Relaxed structures from a DFT study of Ni(cyclo[CCHCHCHCH])(NO) adsorbed on Ni-terminated δ-Ni2Si(100) (axes b < a < c)

They can include metastable forms and reference structures, such as a clean host or a free molecule. Learned potentials proposed many of the starting structures, and made any amorphous part.

A slab (C5H4NNi49OSi24), relaxed in rev-vdW-DF2 with the first 32 atoms held:
84
Lattice="10.2355 0 0 -0.551 10.2207 0 0 0 25" pbc="T T F"
Ni 0.311 1.679 6
Ni 7.85 4.234 6
Ni 5.154 6.789 6
Ni 2.457 9.344 6
Ni 4.737 0.949 6.646
Ni 2.041 3.504 6.646
Ni 9.58 6.059 6.646
Ni 6.883 8.614 6.646
Si 9.008 0.055 6.872
Si 6.311 2.61 6.872
Si 3.615 5.165 6.872
Si 0.918 7.72 6.872
Si 2.542 1.332 7.232
Si -0.155 3.887 7.232
Si 7.384 6.443 7.232
Si 4.687 8.998 7.232
Ni 8.507 2.226 7.459
Ni 5.81 4.782 7.459
Ni 3.114 7.337 7.459
Ni 0.417 9.892 7.459
Ni 6.777 0.401 8.104
Ni 4.081 2.956 8.104
Ni 1.384 5.511 8.104
Ni 8.923 8.067 8.104
Ni 0.762 2.154 8.508
Ni 8.3 4.709 8.508
Ni 5.604 7.264 8.508
Ni 2.907 9.819 8.508
Ni 9.268 0.329 9.154
Ni 6.571 2.884 9.154
Ni 3.874 5.439 9.154
Ni 1.178 7.994 9.154
Si 4.988 1.195 9.243
Si 2.275 3.773 9.296
Si 9.839 6.341 9.39
Si 7.151 8.882 9.369
Si 8.754 2.503 9.715
Si 6.077 5.051 9.719
Si 3.35 7.584 9.795
Si 0.625 10.153 9.82
Ni 2.776 1.576 9.896
Ni 4.937 9.241 9.931
Ni 0.075 4.143 9.956
Ni 7.635 6.704 9.964
Ni 4.498 3.439 10.514
Ni 9.347 8.504 10.541
Ni 7.329 0.839 10.588
Ni 1.768 5.977 10.58
Ni 7.857 4.265 11.048
Ni 5.238 6.747 11.068
Ni 2.462 9.358 11.065
Ni 0.14 1.731 11.166
Ni 4.705 0.901 11.453
Ni 2.024 3.444 11.52
Ni 9.593 6.024 11.649
Ni 6.841 8.654 11.625
Si 6.285 2.583 11.709
Si 3.615 5.123 11.84
Si 2.482 1.281 12.204
Ni 0.349 9.86 12.245
Si 8.896 0.066 12.33
Si -0.161 3.868 12.294
Si 7.362 6.445 12.277
Ni 3.117 7.31 12.251
Si 0.862 7.65 12.296
Si 4.664 8.991 12.264
Ni 5.817 4.693 12.538
Ni 8.347 2.327 12.663
Ni 4.132 2.776 12.855
Ni 8.873 8.062 12.899
Ni 6.63 0.533 12.963
Ni 1.466 5.426 13.054
Ni 3.622 4.827 14.085
C 6.511 3.934 14.469
C 7.278 2.692 14.572
C 5.085 3.648 14.567
C 6.328 1.62 14.731
C 4.998 2.198 14.704
H 6.968 4.897 14.703
N 2.002 5.13 14.768
H 8.284 2.652 15.009
H 4.127 1.664 15.088
H 6.566 0.693 15.273
O 1.463 5.138 15.834

A slab (C5H4NNi49OSi24), relaxed in rev-vdW-DF2 with the first 32 atoms held:
84
Lattice="10.2355 0 0 -0.551 10.2207 0 0 0 25" pbc="T T F"
Ni 0.311 1.679 6
Ni 7.85 4.234 6
Ni 5.154 6.789 6
Ni 2.457 9.344 6
Ni 4.737 0.949 6.646
Ni 2.041 3.504 6.646
Ni 9.58 6.059 6.646
Ni 6.883 8.614 6.646
Si 9.008 0.055 6.872
Si 6.311 2.61 6.872
Si 3.615 5.165 6.872
Si 0.918 7.72 6.872
Si 2.542 1.332 7.232
Si -0.155 3.887 7.232
Si 7.384 6.443 7.232
Si 4.687 8.998 7.232
Ni 8.507 2.226 7.459
Ni 5.81 4.782 7.459
Ni 3.114 7.337 7.459
Ni 0.417 9.892 7.459
Ni 6.777 0.401 8.104
Ni 4.081 2.956 8.104
Ni 1.384 5.511 8.104
Ni 8.923 8.067 8.104
Ni 0.762 2.154 8.508
Ni 8.3 4.709 8.508
Ni 5.604 7.264 8.508
Ni 2.907 9.819 8.508
Ni 9.268 0.329 9.154
Ni 6.571 2.884 9.154
Ni 3.874 5.439 9.154
Ni 1.178 7.994 9.154
Si 7.135 8.88 9.264
Si 4.975 1.23 9.374
Si 2.306 3.766 9.37
Si 9.848 6.33 9.355
Si 8.73 2.481 9.771
Si 6.038 5.02 9.793
Si 3.335 7.577 9.791
Si 0.655 10.133 9.783
Ni 0.085 4.143 9.927
Ni 7.624 6.691 9.894
Ni 4.922 9.245 9.905
Ni 2.773 1.576 9.996
Ni 4.499 3.395 10.54
Ni 1.819 5.918 10.537
Ni 7.113 0.883 10.566
Ni 9.394 8.484 10.58
Ni 0.369 1.744 11.005
Ni 7.912 4.303 11.029
Ni 2.498 9.408 11.017
Ni 5.172 6.813 11.067
Ni 6.862 8.579 11.473
Ni 4.736 0.911 11.645
Ni 2.036 3.48 11.621
Ni 9.545 6.073 11.602
Si 8.982 0.055 11.804
Ni 8.495 2.235 12.183
Ni 5.812 4.728 12.215
Si 7.345 6.425 12.214
Ni 3.051 7.331 12.201
Si 4.671 8.972 12.221
Si -0.149 3.895 12.256
Si 3.571 5.133 12.295
Si 0.803 7.656 12.318
Ni 0.385 9.879 12.274
Si 2.574 1.341 12.399
Si 6.268 2.497 12.371
Ni 4.103 2.979 12.903
Ni 1.358 5.496 12.908
Ni 6.865 0.286 12.96
Ni 8.748 8.101 13.014
C 1.84 0.604 14.01
N 8.221 9.089 14.445
H 2.608 9.048 14.481
H 0.201 2.061 14.555
O 7.195 9.779 14.62
Ni -0.316 9.436 14.653
C 1.84 9.74 14.822
C 0.836 1.23 14.858
C 0.809 0.579 16.118
C 1.232 9.74 16.091
H 1.448 9.047 16.901
H 0.162 0.837 16.953

A slab (C5H4NNi49OSi24), relaxed in rev-vdW-DF2 with the first 32 atoms held:
84
Lattice="10.2355 0 0 -0.551 10.2207 0 0 0 25" pbc="T T F"
Ni 0.311 1.679 6
Ni 7.85 4.234 6
Ni 5.154 6.789 6
Ni 2.457 9.344 6
Ni 4.737 0.949 6.646
Ni 2.041 3.504 6.646
Ni 9.58 6.059 6.646
Ni 6.883 8.614 6.646
Si 9.008 0.055 6.872
Si 6.311 2.61 6.872
Si 3.615 5.165 6.872
Si 0.918 7.72 6.872
Si 2.542 1.332 7.232
Si -0.155 3.887 7.232
Si 7.384 6.443 7.232
Si 4.687 8.998 7.232
Ni 8.507 2.226 7.459
Ni 5.81 4.782 7.459
Ni 3.114 7.337 7.459
Ni 0.417 9.892 7.459
Ni 6.777 0.401 8.104
Ni 4.081 2.956 8.104
Ni 1.384 5.511 8.104
Ni 8.923 8.067 8.104
Ni 0.762 2.154 8.508
Ni 8.3 4.709 8.508
Ni 5.604 7.264 8.508
Ni 2.907 9.819 8.508
Ni 9.268 0.329 9.154
Ni 6.571 2.884 9.154
Ni 3.874 5.439 9.154
Ni 1.178 7.994 9.154
Si 2.299 3.769 9.233
Si 5.003 1.221 9.345
Si 7.131 8.876 9.295
Si 9.839 6.344 9.353
Si 8.762 2.491 9.704
Si 0.668 10.153 9.738
Si 6.062 5.032 9.784
Si 3.333 7.596 9.806
Ni 2.794 1.57 9.915
Ni 0.083 4.157 9.881
Ni 7.636 6.697 9.944
Ni 4.92 9.261 9.927
Ni 7.208 0.953 10.575
Ni 4.532 3.372 10.554
Ni 1.765 5.973 10.598
Ni 9.442 8.517 10.584
Ni 0.263 1.653 11.053
Ni 7.879 4.116 11.096
Ni 5.193 6.85 11.051
Ni 2.363 9.373 11.13
Ni 2.037 3.457 11.41
Ni 6.866 8.594 11.518
Ni 4.734 0.937 11.603
Ni 9.57 6.069 11.62
Si 8.954 0.004 11.861
Si 3.617 5.141 11.935
Si 9.945 3.883 12.115
Si 2.545 1.305 12.224
Ni 5.829 4.778 12.22
Si 6.298 2.544 12.264
Si 7.398 6.456 12.29
Ni 3.079 7.304 12.276
Si 0.854 7.645 12.281
Si 4.666 8.999 12.255
Ni 0.348 9.943 12.584
Ni 8.575 2.132 12.715
Ni 6.79 0.362 12.938
Ni 4.083 2.987 12.935
Ni 1.462 5.188 13.03
Ni 8.888 8.108 13.012
Ni 0.929 2.594 13.505
C 9.044 9.714 14.095
C 8.525 0.566 14.203
N 2.025 3.934 14.261
H 7.509 0.238 14.608
O 3.197 3.633 14.6
C 0.533 0.075 14.679
C 9.133 1.74 14.809
H 0.867 9.74 14.998
C 0.276 1.442 15.107
H 8.574 2.535 15.304
H 0.819 1.92 15.926

A slab (C5H4NNi49OSi24), relaxed in rev-vdW-DF2 with the first 32 atoms held:
84
Lattice="10.2355 0 0 -0.551 10.2207 0 0 0 25" pbc="T T F"
Ni 0.311 1.679 6
Ni 7.85 4.234 6
Ni 5.154 6.789 6
Ni 2.457 9.344 6
Ni 4.737 0.949 6.646
Ni 2.041 3.504 6.646
Ni 9.58 6.059 6.646
Ni 6.883 8.614 6.646
Si 9.008 0.055 6.872
Si 6.311 2.61 6.872
Si 3.615 5.165 6.872
Si 0.918 7.72 6.872
Si 2.542 1.332 7.232
Si -0.155 3.887 7.232
Si 7.384 6.443 7.232
Si 4.687 8.998 7.232
Ni 8.507 2.226 7.459
Ni 5.81 4.782 7.459
Ni 3.114 7.337 7.459
Ni 0.417 9.892 7.459
Ni 6.777 0.401 8.104
Ni 4.081 2.956 8.104
Ni 1.384 5.511 8.104
Ni 8.923 8.067 8.104
Ni 0.762 2.154 8.508
Ni 8.3 4.709 8.508
Ni 5.604 7.264 8.508
Ni 2.907 9.819 8.508
Ni 9.268 0.329 9.154
Ni 6.571 2.884 9.154
Ni 3.874 5.439 9.154
Ni 1.178 7.994 9.154
Si 2.303 3.779 9.334
Si 9.84 6.337 9.339
Si 5.002 1.209 9.363
Si 7.129 8.892 9.365
Si 8.734 2.467 9.788
Si 6.04 5.021 9.783
Si 3.337 7.574 9.799
Si 0.644 10.132 9.784
Ni 2.779 1.585 9.916
Ni 0.081 4.137 9.907
Ni 7.623 6.694 9.919
Ni 4.914 9.237 9.983
Ni 7.193 0.84 10.533
Ni 4.521 3.364 10.533
Ni 9.303 8.527 10.534
Ni 1.803 5.958 10.595
Ni 0.352 1.713 11.042
Ni 7.887 4.281 11.043
Ni 5.21 6.842 11.01
Ni 2.507 9.403 11.008
Ni 4.718 0.92 11.613
Ni 2.005 3.49 11.559
Ni 9.571 6.027 11.566
Ni 6.854 8.595 11.615
Si 2.527 1.322 12.242
Ni 8.481 2.203 12.2
Si -0.183 3.857 12.229
Ni 5.776 4.768 12.198
Si 3.538 5.101 12.183
Si 7.376 6.431 12.247
Ni 3.096 7.316 12.232
Si 0.862 7.634 12.224
Ni 0.405 9.852 12.197
Si 6.244 2.566 12.309
Si 8.418 10.21 12.306
Si 4.703 9.016 12.391
Ni 6.798 0.424 12.893
Ni 4.032 2.946 12.884
Ni 8.913 8.022 12.888
Ni 1.304 5.412 13.052
C 3.983 8.286 14.013
H 5.412 6.618 14.544
H 2.265 9.675 14.496
Ni 2.509 6.783 14.608
C 2.93 8.879 14.827
N 1.361 5.494 14.869
C 4.594 7.266 14.853
O 0.865 4.916 15.79
C 3.93 7.233 16.1
C 2.897 8.238 16.085
H 4.155 6.561 16.925
H 2.209 8.46 16.898

A slab (C5H4NNi49OSi24), relaxed in rev-vdW-DF2 with the first 32 atoms held:
84
Lattice="10.2355 0 0 -0.551 10.2207 0 0 0 25" pbc="T T F"
Ni 0.311 1.679 6
Ni 7.85 4.234 6
Ni 5.154 6.789 6
Ni 2.457 9.344 6
Ni 4.737 0.949 6.646
Ni 2.041 3.504 6.646
Ni 9.58 6.059 6.646
Ni 6.883 8.614 6.646
Si 9.008 0.055 6.872
Si 6.311 2.61 6.872
Si 3.615 5.165 6.872
Si 0.918 7.72 6.872
Si 2.542 1.332 7.232
Si -0.155 3.887 7.232
Si 7.384 6.443 7.232
Si 4.687 8.998 7.232
Ni 8.507 2.226 7.459
Ni 5.81 4.782 7.459
Ni 3.114 7.337 7.459
Ni 0.417 9.892 7.459
Ni 6.777 0.401 8.104
Ni 4.081 2.956 8.104
Ni 1.384 5.511 8.104
Ni 8.923 8.067 8.104
Ni 0.762 2.154 8.508
Ni 8.3 4.709 8.508
Ni 5.604 7.264 8.508
Ni 2.907 9.819 8.508
Ni 9.268 0.329 9.154
Ni 6.571 2.884 9.154
Ni 3.874 5.439 9.154
Ni 1.178 7.994 9.154
Si 4.994 1.22 9.348
Si 2.305 3.766 9.323
Si 9.832 6.324 9.293
Si 7.143 8.908 9.378
Si 0.653 10.157 9.725
Si 8.747 2.446 9.807
Si 6.049 5.047 9.776
Si 3.357 7.576 9.785
Ni 2.769 1.583 9.933
Ni 0.077 4.114 9.905
Ni 7.639 6.732 9.928
Ni 4.924 9.243 9.941
Ni 7.15 0.863 10.539
Ni 4.516 3.402 10.523
Ni 1.833 5.901 10.545
Ni 9.363 8.64 10.648
Ni 7.877 4.293 11.025
Ni 2.426 9.368 11.017
Ni 5.221 6.871 11.068
Ni 0.305 1.51 11.178
Ni 9.569 5.991 11.506
Ni 4.667 0.898 11.569
Ni 1.974 3.453 11.553
Ni 6.95 8.654 11.635
Si 0.891 7.626 11.831
Si 3.557 5.08 12.121
Si 2.505 1.287 12.249
Ni 8.412 2.229 12.196
Si 6.177 2.548 12.241
Si -0.178 3.804 12.234
Ni 5.782 4.767 12.22
Si 7.376 6.42 12.237
Ni 3.104 7.315 12.258
Si 4.691 8.971 12.272
Si 8.948 0.063 12.571
Ni 0.539 9.735 12.632
Ni 6.677 0.41 12.892
Ni 4 2.922 12.867
Ni 1.363 5.422 12.983
Ni 8.962 7.877 12.974
Ni 0.963 7.475 14.139
C 9.144 9.778 14.236
C 0.262 10.156 14.635
H 1.146 0.972 14.705
N 1.396 5.841 14.73
C 8.834 8.522 14.904
H 7.821 8.178 15.121
C 0.78 9.111 15.505
C -0.237 8.136 15.688
O 1.512 5.31 15.794
H 1.687 9.2 16.103
H -0.238 7.366 16.46
